Relaxed surfaces of Nd2VZrO6 (P21/c)

Miller indices refer to the conventional cell with roughly a = 5.6 Å, b = 5.9 Å, c = 9.8 Å, beta = 124.7°. A slab's termination, or an adsorbate's site, needn't be the most stable one. Unless it was free, the lattice is the bulk crystal's, which may come from another functional.

A (010) slab (8 Nd, 24 O, 4 V and 4 Zr atoms), relaxed in r2SCAN:
40
Lattice="5.5764 0 0 0.1274 8.0041 0 0 0 26.6818" pbc="T T F"
O 4.722 0.111 8.083
O 4.701 3.819 8.087
O 2.278 1.973 8.636
Nd 5.591 5.884 8.704
Zr 2.949 0.117 9.043
V 2.957 3.949 8.984
Nd 0.048 2.033 9.149
O 3.348 6.01 9.136
O 1.31 7.529 10.086
O 1.157 4.438 10.178
O 3.842 0.525 10.745
O 3.798 3.662 10.839
Nd 2.696 5.967 11.495
O 0.602 2.016 11.568
V 5.568 0.013 11.828
Zr 5.583 3.976 11.88
O 5.03 6.006 12.032
Nd 2.842 2.048 12.301
O 1.682 4.424 13.062
O 1.78 7.544 13.062
O 4.407 0.422 13.62
O 4.504 3.542 13.62
Nd 0.118 6.05 14.38
O 2.178 2.004 14.65
Zr 2.859 7.978 14.802
V 2.844 4.016 14.853
O 3.454 6.018 15.113
Nd 5.42 1.965 15.186
O 1.074 7.663 15.843
O 1.118 4.528 15.937
O 3.882 0.436 16.504
O 4.034 3.527 16.595
O 0.497 2.008 17.545
Nd 2.899 6.036 17.532
Zr 0.224 4.119 17.639
V 0.233 7.951 17.698
Nd 2.739 1.882 17.977
O 5.129 5.975 18.046
O 1.998 4.113 18.598
O 1.976 7.821 18.595

A (111) slab (32 Nd, 96 O, 16 V and 16 Zr atoms), relaxed in r2SCAN:
160
Lattice="13.6244 0 0 -4.5991 13.4076 0 0 0 26.5474" pbc="T T F"
O 5.097 5.633 7.864
O -4.015 12.337 7.864
O 5.955 0.423 8.067
O 9.658 2.725 8.109
O 1.562 4.166 8.126
O 10.468 7.126 8.067
O 0.546 9.429 8.109
O 6.075 10.87 8.126
O -1.202 3.519 8.512
O 3.31 10.223 8.512
Nd 10.394 5.023 8.826
Nd 1.282 11.727 8.826
Nd 7.897 1.421 8.92
Zr 6.624 5.177 8.938
Nd -1.215 8.125 8.92
Zr -2.487 11.881 8.938
V 4.691 1.648 9.048
Zr 11.293 1.97 9.042
V 0.074 5.014 9.041
V 9.203 8.352 9.048
Zr 2.181 8.674 9.042
V 4.587 11.718 9.041
O 2.96 0.391 9.069
Nd 1.283 2.104 9.127
O 7.473 7.095 9.069
Nd 5.795 8.807 9.127
O 6.267 3.111 9.159
Nd 3.263 5.315 9.162
O -2.845 9.815 9.159
Nd 7.776 12.019 9.162
O 10.275 0.119 9.429
O 1.163 6.823 9.429
O 12.969 0.928 9.789
O 3.858 7.632 9.789
O 3.454 3.12 10.148
O 8.493 4.743 10.145
O 7.967 9.824 10.148
O -0.618 11.447 10.145
O -1.534 5.814 10.242
O 2.978 12.517 10.242
O 0.621 3.911 10.705
O 5.689 5.455 10.683
O 5.133 10.615 10.705
O -3.422 12.158 10.683
O 10.774 2.705 10.811
O 1.662 9.409 10.811
O 5.242 0.991 10.919
O 9.754 7.695 10.919
O 7.998 1.79 11.258
O -1.114 8.494 11.258
Nd 5.775 3.24 11.599
Nd 7.889 6.503 11.642
Nd -3.337 9.944 11.599
Nd -1.222 13.207 11.642
V 0.003 0.177 11.747
O 2.887 5.524 11.732
V 4.515 6.881 11.747
O 7.399 12.228 11.732
O 1.662 1.51 11.821
V 9.107 3.518 11.816
O 6.175 8.214 11.821
V -0.004 10.222 11.816
Zr 6.874 0.152 11.932
Nd 10.309 0.472 11.904
Zr 2.325 3.516 11.864
Zr -2.238 6.856 11.932
Nd 1.197 7.176 11.904
Zr 6.838 10.22 11.864
Nd -1.173 3.811 12.16
Nd 3.339 10.515 12.16
O 10.277 5.182 12.476
O 1.166 11.886 12.476
O 12.508 1.541 12.945
O 7.466 4.255 12.909
O -0.596 6.048 12.948
O 3.396 8.245 12.945
O -1.645 10.958 12.909
O 3.917 12.752 12.948
O 3.939 3.11 13.097
O 8.451 9.814 13.097
O 9.772 2.295 13.45
O 0.661 8.999 13.45
O 6.245 1.147 13.64
O 1.2 3.863 13.602
O 5.194 6.06 13.6
O 10.757 7.851 13.64
O 5.713 10.567 13.602
O -3.918 12.764 13.6
O 3.43 0.222 14.07
O 7.943 6.926 14.07
Nd 1.26 1.592 14.387
Nd 5.773 8.296 14.387
Nd 3.402 4.932 14.644
Zr 6.836 5.25 14.614
Nd 7.915 11.636 14.644
Zr -2.276 11.954 14.614
V 4.604 1.886 14.732
Zr 11.385 1.888 14.684
O 12.048 3.894 14.727
Zr 2.273 8.592 14.684
V 9.116 8.59 14.732
O 2.936 10.598 14.727
V 0.083 5.226 14.8
O 1.712 6.584 14.815
V 4.596 11.93 14.8
O 6.225 13.288 14.815
Nd 7.937 2.163 14.949
Nd 10.334 5.604 14.905
Nd -1.175 8.867 14.949
Nd 1.222 12.308 14.905
O 5.712 3.614 15.289
O -3.4 10.317 15.289
O 8.467 4.413 15.629
O -0.644 11.117 15.629
O 2.936 2.698 15.735
O 7.449 9.402 15.735
O 13.09 1.493 15.842
O 3.978 8.196 15.842
O -1.091 6.652 15.864
O 3.422 13.356 15.864
O 6.134 6.293 16.306
O -2.978 12.997 16.306
O 5.216 0.657 16.403
O 10.255 2.283 16.399
O 9.729 7.361 16.403
O 1.143 8.987 16.399
O 0.743 4.474 16.756
O 5.256 11.178 16.756
O 3.436 5.284 17.12
O 7.949 11.987 17.12
Nd 10.447 0.087 17.384
O 7.443 2.29 17.388
Nd 12.429 3.299 17.42
Nd 1.335 6.791 17.384
O -1.669 8.994 17.388
Nd 3.317 10.003 17.42
V 0.012 0.388 17.506
Zr 2.418 3.432 17.505
V 9.023 3.756 17.498
O 10.751 5.012 17.48
V 4.524 7.092 17.506
Zr 6.931 10.136 17.505
V -0.089 10.46 17.498
O 1.64 11.716 17.48
Zr 7.087 0.226 17.61
Nd 5.814 3.981 17.627
Zr -2.025 6.93 17.61
Nd -3.298 10.685 17.627
Nd 3.317 0.378 17.722
Nd 7.829 7.082 17.722
O 1.288 1.883 18.035
O 5.801 8.587 18.035
O 12.148 1.237 18.42
O 4.053 2.677 18.438
O 3.036 7.94 18.42
O 8.566 9.381 18.438
O 7.751 4.976 18.481
O -1.361 11.68 18.481
O -0.497 6.474 18.683
O 4.016 13.177 18.683

A (001) slab (16 Nd, 48 O, 8 V and 8 Zr atoms), relaxed in r2SCAN with the first 28 atoms held:
80
Lattice="5.5764 0 0 0 11.6976 0 0 0 30.0113" pbc="T T F"
Zr 0.191 0 12.234
V 2.979 2.924 12.234
Zr 0.191 5.849 12.234
V 2.979 8.773 12.234
O 1.281 1.73 12.706
O 1.885 4.704 12.665
O 1.281 7.579 12.706
O 1.885 10.553 12.665
Nd 2.915 0.353 14.223
O 3.63 2.677 14.244
Nd 0.32 3.277 14.247
O 5.18 5.602 14.226
Nd 2.915 6.202 14.223
O 3.63 8.526 14.244
Nd 0.32 9.126 14.247
O 5.18 11.45 14.226
O 1.349 1.78 15.805
O 1.953 4.655 15.764
O 1.349 7.628 15.805
O 1.953 10.503 15.764
V 0.255 0 16.236
Zr 3.043 2.924 16.236
V 0.255 5.849 16.236
Zr 3.043 8.773 16.236
O 4.133 1.194 16.708
O 4.737 4.069 16.667
O 4.133 7.043 16.708
O 4.737 9.918 16.667
O 1.297 1.611 8.066
O 1.745 4.597 8.075
O 1.297 7.459 8.066
O 1.745 10.446 8.075
Zr 2.806 2.863 8.291
Zr 2.806 8.712 8.291
V 0.28 5.787 8.35
V 0.28 11.636 8.35
O 4.19 1.287 8.721
O 4.517 4.227 8.697
O 4.19 7.135 8.721
O 4.517 10.076 8.697
Nd 0.037 2.628 10.143
Nd 3.07 5.537 10.137
Nd 0.037 8.477 10.143
Nd 3.07 11.385 10.137
O 2.41 3.085 10.24
O 2.41 8.933 10.24
O 0.736 0.191 10.261
O 0.736 6.04 10.261
O 4.078 1.162 11.811
O 4.666 4.117 11.784
O 4.078 7.011 11.811
O 4.666 9.966 11.784
Nd 0.194 2.561 18.202
O 2.451 3.179 18.235
Nd 3.179 5.491 18.235
Nd 0.194 8.409 18.202
O 2.451 9.028 18.235
Nd 3.179 11.34 18.235
O 0.9 0.236 18.257
O 0.9 6.085 18.257
O 4.181 1.127 19.837
O 4.823 4.095 19.751
O 4.181 6.976 19.837
O 4.823 9.944 19.751
V 3.097 2.943 20.244
V 3.097 8.792 20.244
Zr 0.336 5.832 20.252
Zr 0.336 11.681 20.252
O 1.369 1.763 20.731
O 2.039 4.742 20.709
O 1.369 7.611 20.731
O 2.039 10.591 20.709
Nd 3.138 0.496 22.153
O 3.757 2.644 22.215
Nd 0.285 3.25 22.19
O 5.255 5.501 22.206
Nd 3.138 6.345 22.153
O 3.757 8.493 22.215
Nd 0.285 9.099 22.19
O 5.255 11.35 22.206

A (11-3) slab (32 Nd, 96 O, 16 V and 16 Zr atoms), relaxed in r2SCAN:
160
Lattice="13.8314 0 0 4.7358 13.3599 0 0 0 27.1976" pbc="T T F"
O 12.653 4.119 8.014
O 8.105 10.799 8.014
O 15.112 5.136 8.388
O 10.564 11.816 8.388
O 9.892 2.171 8.497
O 5.344 8.851 8.497
O 1.629 0.669 8.557
O 10.913 7.349 8.557
O 12.763 1.368 9.015
Nd 14.739 2.953 9.019
O 8.215 8.048 9.015
Nd 10.191 9.633 9.019
Nd 12.839 6.155 9.135
Nd 8.292 12.835 9.135
Zr 11.547 3.098 9.228
Zr 6.999 9.778 9.228
V 4.823 3.175 9.434
Zr 2.379 6.321 9.448
V 9.425 6.603 9.426
V 14.106 9.855 9.434
Zr 11.662 13.001 9.448
V 4.877 13.283 9.426
O 5.376 1.079 9.501
O 4.126 5.206 9.534
O 14.66 7.759 9.501
O 13.409 11.886 9.534
Nd 10.356 0.162 9.681
Nd 8.255 3.283 9.689
Nd 5.808 6.842 9.681
Nd 3.707 9.963 9.689
O 10.388 4.81 9.852
O 5.84 11.49 9.852
O 7.755 5.607 10.29
O 17.038 12.287 10.29
O 8.072 1.147 10.516
O 2.964 2.77 10.481
O 3.524 7.827 10.516
O 12.248 9.45 10.481
O 13.202 3.708 10.61
O 8.654 10.388 10.61
O 10.895 2.036 11.067
O 5.898 3.491 11.132
O 6.347 8.716 11.067
O 15.182 10.171 11.132
O 0.689 0.738 11.152
O 15.617 5.675 11.243
O 9.972 7.418 11.152
O 11.069 12.355 11.243
O 12.76 6.553 11.51
O 8.213 13.233 11.51
Nd 5.766 1.247 12
Nd 15.05 7.927 12
Zr 2.363 1.574 12.094
Nd 3.69 4.546 12.066
O 5.425 6.23 12.144
Zr 11.647 8.254 12.094
Nd 12.974 11.226 12.066
O 14.708 12.91 12.144
V 9.25 1.557 12.247
O 8.652 3.587 12.189
Zr 7.065 4.927 12.188
V 13.908 4.881 12.203
V 4.702 8.237 12.247
O 4.105 10.267 12.189
V 9.36 11.56 12.203
Zr 16.349 11.607 12.188
Nd 12.794 1.889 12.341
Nd 10.449 5.207 12.28
Nd 8.246 8.569 12.341
Nd 5.901 11.887 12.28
O 1.198 3.168 12.804
O 10.481 9.848 12.804
O 3.982 2.256 13.241
O 8.194 6.287 13.223
O 13.266 8.936 13.241
O 17.478 12.967 13.223
O 12.27 4.092 13.256
O 7.722 10.772 13.256
O 7.57 1.175 13.474
O 3.022 7.855 13.474
O 1.715 0.384 13.725
O 10.998 7.064 13.725
O 6.298 4.146 13.943
O 15.582 10.826 13.943
O 10.375 1.95 13.973
O 14.586 5.981 13.96
O 5.827 8.63 13.973
O 10.039 12.661 13.96
O 3.54 5.071 14.394
O 12.823 11.751 14.394
Nd 8.118 3.032 14.919
Nd 5.775 6.349 14.856
Nd 3.57 9.711 14.919
Nd 15.058 13.029 14.856
V 0.036 -0.001 14.952
Zr 11.503 3.309 15.009
V 4.66 3.357 14.996
O 9.915 4.649 15.01
V 9.32 6.679 14.952
Zr 6.955 9.989 15.009
V 13.944 10.037 14.996
O 5.367 11.329 15.01
O 13.144 2.007 15.053
Nd 14.878 3.691 15.132
Zr 2.374 6.664 15.106
O 8.596 8.687 15.053
Nd 10.33 10.371 15.132
Zr 11.658 13.344 15.106
Nd 3.518 0.31 15.198
Nd 12.801 6.99 15.198
O 5.81 1.686 15.69
O 15.093 8.366 15.69
O 8.597 0.82 16.048
O 2.952 2.563 15.957
O 4.049 7.5 16.048
O 12.236 9.243 15.957
O 12.669 4.746 16.068
O 7.671 6.203 16.133
O 8.121 11.426 16.068
O 16.955 12.883 16.133
O 5.366 4.53 16.589
O 14.65 11.21 16.589
O 1.215 0.409 16.681
O 15.604 5.468 16.718
O 10.499 7.089 16.681
O 11.056 12.148 16.718
O 10.811 2.628 16.905
O 6.263 9.308 16.905
O 8.181 3.428 17.349
O 3.633 10.108 17.349
Nd 12.758 1.396 17.517
Nd 10.311 4.953 17.508
Nd 8.21 8.076 17.517
Nd 5.763 11.633 17.508
O 3.91 0.478 17.699
O 14.442 3.03 17.664
O 13.193 7.158 17.699
O 9.895 9.71 17.664
V 9.142 1.635 17.775
Zr 2.357 1.915 17.751
V 13.746 5.063 17.763
V 4.594 8.315 17.775
Zr 11.641 8.595 17.751
V 9.198 11.743 17.763
Zr 7.02 5.141 17.972
Zr 16.304 11.821 17.972
Nd 5.727 2.083 18.064
Nd 15.011 8.763 18.064
O 10.352 0.191 18.188
Nd 3.829 5.283 18.18
O 5.804 6.871 18.188
Nd 13.113 11.963 18.18
O 7.655 0.889 18.643
O 3.107 7.569 18.643
O 8.675 6.068 18.7
O 17.959 12.748 18.7
O 3.457 3.1 18.811
O 12.74 9.78 18.811
O 5.915 4.118 19.186
O 15.199 10.798 19.186

A (11-1) slab (24 Nd, 72 O, 12 V and 12 Zr atoms), relaxed in r2SCAN with the first 40 atoms held:
120
Lattice="8.0051 0 0 -0.1775 16.1613 0 0 0 26.5409" pbc="T T F"
O 2.027 4.674 11.796
O 1.938 12.755 11.796
O 7.592 6.419 11.983
O 4.492 6.468 12.004
O 4.403 14.549 12.004
O 7.503 14.5 11.983
O 6.074 0.992 12.137
O 5.985 9.073 12.137
V 0.089 0.386 12.414
Zr 4.091 0.386 12.414
Zr 0.044 4.426 12.414
V 4.047 4.426 12.414
V 0 8.467 12.414
Zr 4.003 8.467 12.414
Zr -0.044 12.507 12.414
V 3.958 12.507 12.414
O 2.02 7.861 12.691
O 1.931 15.942 12.691
O 0.502 2.434 12.845
O 3.602 2.385 12.825
O 0.413 10.515 12.845
O 3.513 10.466 12.825
O 6.067 4.178 13.033
O 5.978 12.259 13.033
Nd 6.034 6.354 14.119
Nd 5.946 14.435 14.119
Nd 6.106 2.181 14.258
Nd 6.018 10.262 14.258
O 4.549 0.051 14.425
O 0.534 4.932 14.391
O 3.634 4.955 14.439
O 4.46 8.132 14.425
O 0.445 13.013 14.391
O 3.545 13.035 14.439
O 7.649 0.074 14.473
O 7.56 8.154 14.473
Nd 2.076 2.825 14.606
Nd 1.987 10.905 14.606
Nd 2.059 6.732 14.745
Nd 1.971 14.813 14.745
O 2.163 0.233 8.115
O 2.074 8.313 8.115
O 4.255 2.24 8.246
O 4.166 10.321 8.246
O 7.882 2.327 8.303
O 7.793 10.407 8.303
O 6.061 4.519 8.373
O 5.972 12.599 8.373
V 4.02 0.318 8.495
Zr 0.22 0.352 8.458
Zr 4.027 4.256 8.477
Zr 0.132 8.432 8.458
V 3.931 8.399 8.495
Zr 3.938 12.336 8.477
V 0.022 4.283 8.568
V -0.067 12.363 8.568
O 6.084 0.142 8.843
O 1.998 4.184 8.809
O 5.995 8.222 8.843
O 1.909 12.264 8.809
O 0.147 6.326 8.903
O 3.907 6.35 8.891
O 0.058 14.406 8.903
O 3.818 14.43 8.891
Nd 6.034 2.222 10.011
Nd 5.945 10.303 10.011
Nd 6.038 6.225 10.108
Nd 5.949 14.306 10.108
O 0.577 0.641 10.406
O 3.654 0.704 10.415
O 4.34 3.898 10.427
Nd 2.03 6.593 10.393
O 0.488 8.721 10.406
O 3.565 8.785 10.415
O 4.252 11.979 10.427
Nd 1.941 14.673 10.393
O 7.66 3.897 10.478
O 7.571 11.978 10.478
Nd 2.065 2.566 10.581
Nd 1.977 10.647 10.581
O 2.09 0.813 15.873
O 2.001 8.893 15.873
O 7.672 2.54 16.019
O 7.583 10.62 16.019
O 4.624 2.65 16.077
O 4.536 10.731 16.077
O 6.093 5.273 16.176
O 6.004 13.353 16.176
V 4.133 0.613 16.442
V 0.081 4.572 16.436
V 4.044 8.694 16.442
V -0.008 12.653 16.436
Zr 0.055 0.556 16.466
Zr 4.108 4.674 16.481
Zr -0.034 8.637 16.466
Zr 4.02 12.754 16.481
O 2.108 4.031 16.718
O 2.02 12.111 16.718
O 3.525 6.663 16.792
O 3.437 14.744 16.792
O 0.51 6.654 17.015
O 0.421 14.735 17.015
O 6.133 0.238 17.156
O 6.044 8.319 17.156
Nd 5.884 2.393 18.211
Nd 5.795 10.474 18.211
O 0.654 1.094 18.443
O 3.585 1.403 18.43
O 4.692 4.406 18.426
Nd 6.45 6.075 18.354
O 0.565 9.175 18.443
O 3.496 9.484 18.43
O 4.603 12.486 18.426
Nd 6.362 14.156 18.354
O 7.625 4.046 18.461
Nd 2.275 7.531 18.523
O 7.536 12.127 18.461
Nd 2.187 15.611 18.523
Nd 1.815 3.045 18.703
Nd 1.727 11.126 18.703

A (10-1) slab (16 Nd, 48 O, 8 V and 8 Zr atoms), relaxed in r2SCAN:
80
Lattice="8.0051 0 0 0 11.6976 0 0 0 26.0861" pbc="T T F"
O 4.289 0.936 8.036
O 7.904 0.899 8.015
O 7.896 6.806 8.016
O 4.268 6.865 8.054
O 2.068 8.681 8.405
Nd 2.169 0.068 8.58
O 2.11 2.443 8.713
Nd 6.016 5.633 8.791
Zr 0.125 2.691 8.941
V 4.085 2.695 8.937
Nd 2.175 6.232 8.919
Zr 0.106 8.611 8.875
V 4.055 8.654 8.886
Nd 6.034 11.478 8.857
O 6.126 3.226 9.172
O 6.101 9.066 9.235
O 0.598 4.603 9.869
O 0.534 10.495 9.918
O 3.695 4.674 10.027
O 3.643 10.558 10.042
O 0.482 7.681 10.588
O 3.619 7.681 10.652
O 0.252 1.943 10.753
O 3.866 1.961 10.81
O 6.075 6.184 10.994
O 6.071 0.276 11.064
Nd 2.074 3.322 11.477
Nd 2.05 9.256 11.504
V 0.071 0.05 11.624
V 0.086 5.874 11.597
Zr 4.069 0.081 11.723
Nd 6.069 2.656 11.713
Zr 4.097 5.878 11.694
Nd 6.077 8.517 11.692
O 2.108 5.636 12.236
O 2.094 11.578 12.289
O 7.698 9.935 12.65
O 7.629 4.189 12.783
O 4.617 10.04 12.754
O 4.649 4.246 12.85
O 7.568 1.308 13.305
O 4.563 7.06 13.349
O 7.625 7.121 13.273
O 4.576 1.216 13.394
O 2.116 2.731 13.832
O 2.133 8.628 13.799
Zr 0.131 2.97 14.387
Nd 6.163 5.608 14.382
Zr 0.161 8.839 14.367
V 4.149 8.814 14.449
Nd 6.148 11.42 14.399
V 4.145 2.957 14.501
Nd 2.173 6.297 14.534
Nd 2.156 0.429 14.634
O 6.16 9.029 14.99
O 6.16 3.287 15.116
O 0.371 10.713 15.269
O 3.962 10.694 15.354
O 0.628 4.761 15.457
O 3.734 4.766 15.495
O 0.572 7.603 16.019
O 0.539 1.763 16.073
O 3.691 7.558 16.132
O 3.627 1.682 16.242
O 6.101 0.284 16.904
O 6.129 6.153 16.863
V 0.14 11.458 17.144
Nd 2.042 3.324 17.177
V 0.171 5.744 17.209
Zr 4.116 5.695 17.206
Nd 6.185 8.554 17.214
Zr 4.09 11.456 17.16
Nd 6.216 2.708 17.301
O 2.11 11.209 17.387
Nd 2.056 8.82 17.481
O 2.163 5.791 17.71
O 7.958 3.952 18.043
O 7.943 9.688 18.03
O 4.335 3.892 18.065
O 4.317 9.654 18.077

A (110) slab (24 Nd, 72 O, 12 V and 12 Zr atoms), relaxed in r2SCAN with the first 46 atoms held:
120
Lattice="9.6828 0 0 -3.4066 14.8939 0 0 0 26.2448" pbc="T T F"
Nd 1.68 6.508 11.244
Nd 4.818 13.955 11.244
Nd 0.023 2.677 11.38
O -0.972 7.38 11.418
Nd 3.161 10.124 11.38
O 2.166 14.827 11.418
O 6.137 6.051 11.653
O -0.408 13.498 11.653
O 0.731 0.431 11.81
O 3.869 7.878 11.81
V 6.545 1.74 11.999
Zr 8.114 5.464 11.999
V 0 9.187 11.999
Zr 1.569 12.911 11.999
O 2.675 3.05 12.187
O 5.813 10.496 12.187
O 0.408 4.876 12.345
O 3.546 12.323 12.345
Nd 3.384 0.804 12.617
O 7.517 3.548 12.58
Nd 6.522 8.251 12.617
O 0.972 10.995 12.58
Nd 4.864 4.42 12.754
Nd -1.68 11.867 12.754
O 7.84 0.513 13.157
O 1.295 7.96 13.157
O 5.199 1.974 13.632
O -1.346 9.421 13.632
O 3.049 5.68 13.654
O 6.187 13.127 13.654
Zr 0.134 0.314 13.809
V 1.703 4.037 13.809
Zr 3.272 7.761 13.809
V 4.841 11.484 13.809
O 0.357 2.394 13.964
O 7.891 6.101 13.986
O 3.496 9.841 13.964
O 1.346 13.548 13.986
O 2.111 0.114 14.461
O 5.25 7.561 14.461
Nd 8.225 3.655 14.864
Nd 1.68 11.102 14.864
O 5.573 4.526 15.038
Nd 0.023 7.271 15.001
O -0.972 11.973 15.038
Nd 3.161 14.718 15.001
O 8.447 3.004 7.958
O 1.902 10.451 7.958
Nd 3.431 5.68 8.096
Nd 6.569 13.127 8.096
O 6.136 1.338 8.178
O -0.409 8.785 8.178
O 4.059 3.528 8.319
O -2.486 10.975 8.319
Zr 8.109 1.037 8.517
V -0.052 4.389 8.526
O 5.808 5.975 8.533
Zr 1.564 8.484 8.517
V 3.086 11.836 8.526
O -0.736 13.422 8.533
O 1.118 6.37 8.759
O 4.256 13.817 8.759
O 0.34 0.397 8.853
O 3.478 7.844 8.853
Nd 6.324 3.714 8.96
Nd -0.221 11.161 8.96
Nd 7.895 7.237 9.134
Nd 1.351 14.684 9.134
O 1.307 3.61 9.648
O 4.445 11.057 9.648
O 8.318 4.933 9.947
O 1.773 12.379 9.947
Zr 3.23 3.094 10.119
Zr 6.368 10.541 10.119
O 3.112 1.059 10.164
V 4.86 6.956 10.2
O 6.251 8.506 10.164
V -1.685 14.403 10.2
O 7.899 1.454 10.441
O 3.527 5.296 10.418
O 1.355 8.901 10.441
O 6.665 12.743 10.418
O 5.234 2.982 10.865
O -1.31 10.429 10.865
O 3.049 3.275 15.169
O 6.187 10.722 15.169
O 0.696 4.995 15.398
O 3.834 12.442 15.398
V 6.545 6.308 15.523
V 0 13.755 15.523
Zr 4.919 2.571 15.663
Zr -1.626 10.018 15.663
O 4.501 0.536 15.765
O 7.639 7.983 15.765
O 9.221 0.198 15.865
O 2.677 7.645 15.865
O 6.928 2.076 16.015
O 0.383 9.522 16.015
Nd 3.59 5.53 16.298
Nd -2.955 12.977 16.298
Nd 1.8 1.725 16.375
Nd 4.938 9.172 16.375
O 7.949 5.335 16.79
O 1.404 12.781 16.79
O -0.141 2.843 17.171
O 5.38 6.987 17.223
O 2.997 10.29 17.171
O -1.165 14.434 17.223
V 8.194 1.232 17.254
Zr 0.299 4.907 17.341
V 1.65 8.679 17.254
Zr 3.437 12.354 17.341
O 4.043 2.252 17.519
O 0.238 7.084 17.521
O 7.181 9.699 17.519
O 3.376 14.531 17.521
Nd 4.455 0.03 17.948
O 2.167 4.841 17.871
Nd 7.593 7.477 17.948
O 5.305 12.288 17.872

A (101) slab (32 Nd, 96 O, 16 V and 16 Zr atoms), relaxed in r2SCAN:
160
Lattice="11.6976 0 0 0 13.6244 0 0 0 29.5205" pbc="T T F"
O 5.803 13.091 7.86
O 11.652 13.091 7.86
O 4.683 3.046 8.692
O 10.532 3.046 8.692
O 1.493 3.366 8.897
O 7.342 3.366 8.897
Nd 0.267 1.38 9.041
Nd 6.116 1.38 9.041
Zr 5.697 11.576 8.999
Zr 11.546 11.576 8.999
V 0.002 4.469 9.202
V 5.851 4.469 9.202
Nd 5.47 7.925 9.194
Nd 11.319 7.925 9.194
O 4.242 5.723 9.387
O 10.091 5.723 9.387
O 3.233 8.45 9.432
O 9.082 8.45 9.432
O 1.034 6.167 9.788
O 6.883 6.167 9.788
O 4.121 11.916 10.156
O 9.97 11.916 10.156
O 0.262 9.778 10.285
O 6.11 9.778 10.285
O 1.269 12.302 10.294
O 7.118 12.302 10.294
Nd 3.182 3.27 10.44
Nd 9.031 3.27 10.44
Zr 2.9 6.7 10.498
Zr 8.749 6.7 10.498
Nd 2.566 10.15 10.826
Nd 8.415 10.15 10.826
V 2.906 13.464 10.767
V 8.755 13.464 10.767
O 4.659 1.058 10.931
O 10.508 1.058 10.931
O 5.585 3.878 11.098
O 11.433 3.878 11.098
O 1.671 1.504 11.185
O 7.52 1.504 11.185
O 4.658 7.441 11.648
O 10.507 7.441 11.648
O 2.692 5.145 11.889
O 8.541 5.145 11.889
O 1.81 7.935 11.953
O 7.658 7.935 11.953
Zr 5.818 2.185 12.283
Zr 11.667 2.185 12.283
Nd 0.366 5.746 12.321
Nd 6.214 5.746 12.321
V 0.017 9.064 12.309
V 5.866 9.064 12.309
Nd 5.54 12.335 12.263
Nd 11.389 12.335 12.263
O 4.109 10.198 12.648
O 9.958 10.198 12.648
O 3.208 12.961 12.726
O 9.056 12.961 12.726
O 1.228 10.685 12.951
O 7.077 10.685 12.951
O 4.145 2.794 13.361
O 9.994 2.794 13.361
O 0.249 0.555 13.578
O 6.097 0.555 13.578
O 1.181 3.268 13.606
O 7.029 3.268 13.606
Nd 3.294 7.795 13.795
Nd 9.143 7.795 13.795
V 2.932 4.464 13.892
V 8.781 4.464 13.892
Zr 2.947 11.286 14.002
Zr 8.796 11.286 14.002
Nd 2.568 1.163 14.063
Nd 8.417 1.163 14.063
O 4.697 5.626 14.196
O 10.546 5.626 14.196
O 5.626 8.383 14.301
O 11.474 8.383 14.301
O 1.74 6.113 14.503
O 7.589 6.113 14.503
O 4.664 11.894 15.02
O 10.513 11.894 15.02
O 2.702 9.624 15.22
O 8.551 9.624 15.22
O 1.773 12.383 15.324
O 7.622 12.383 15.324
Nd 5.492 3.22 15.458
Nd 11.341 3.22 15.458
Zr 0.023 6.723 15.519
Zr 5.872 6.723 15.519
V 0.01 13.543 15.628
V 5.858 13.543 15.628
Nd 0.37 10.211 15.725
Nd 6.219 10.211 15.725
O 4.105 1.116 15.913
O 9.954 1.116 15.913
O 3.173 3.829 15.942
O 9.021 3.829 15.942
O 1.22 1.589 16.16
O 7.069 1.589 16.16
O 4.153 7.322 16.572
O 10.002 7.322 16.572
O 0.281 5.048 16.796
O 6.13 5.048 16.796
O 1.183 7.812 16.871
O 7.032 7.812 16.871
Zr 2.895 2.199 17.238
Zr 8.744 2.199 17.238
V 2.941 8.944 17.212
V 8.79 8.944 17.212
Nd 3.292 12.262 17.2
Nd 9.141 12.262 17.2
Nd 2.615 5.672 17.259
Nd 8.464 5.672 17.259
O 4.736 10.072 17.569
O 10.585 10.072 17.569
O 5.618 12.863 17.632
O 11.467 12.863 17.632
O 1.736 10.568 17.872
O 7.585 10.568 17.872
O 4.597 2.877 18.332
O 10.446 2.877 18.332
O 2.662 0.506 18.422
O 8.51 0.506 18.422
O 1.738 3.33 18.589
O 7.587 3.33 18.589
Nd 5.489 7.858 18.696
Nd 11.338 7.858 18.696
V 5.833 4.541 18.755
V 11.681 4.541 18.755
Zr 5.829 11.307 19.022
Zr 11.678 11.307 19.022
Nd 0.261 1.113 19.081
Nd 6.11 1.113 19.081
O 4.192 5.7 19.233
O 10.041 5.7 19.233
O 3.183 8.227 19.234
O 9.031 8.227 19.234
O 1.196 6.094 19.363
O 7.045 6.094 19.363
O 3.963 11.84 19.733
O 9.812 11.84 19.733
O 0.313 9.556 20.088
O 6.162 9.556 20.088
O 1.322 12.286 20.131
O 7.171 12.286 20.131
Nd 2.551 10.084 20.325
Nd 8.4 10.084 20.325
V 2.932 13.54 20.318
V 8.78 13.539 20.318
Nd 3.196 3.005 20.479
Nd 9.045 3.005 20.48
Zr 2.772 6.432 20.524
Zr 8.621 6.432 20.524
O 4.422 1.018 20.625
O 10.271 1.018 20.625
O 1.763 1.34 20.825
O 7.612 1.34 20.825
O 2.871 4.916 21.661
O 8.72 4.916 21.661
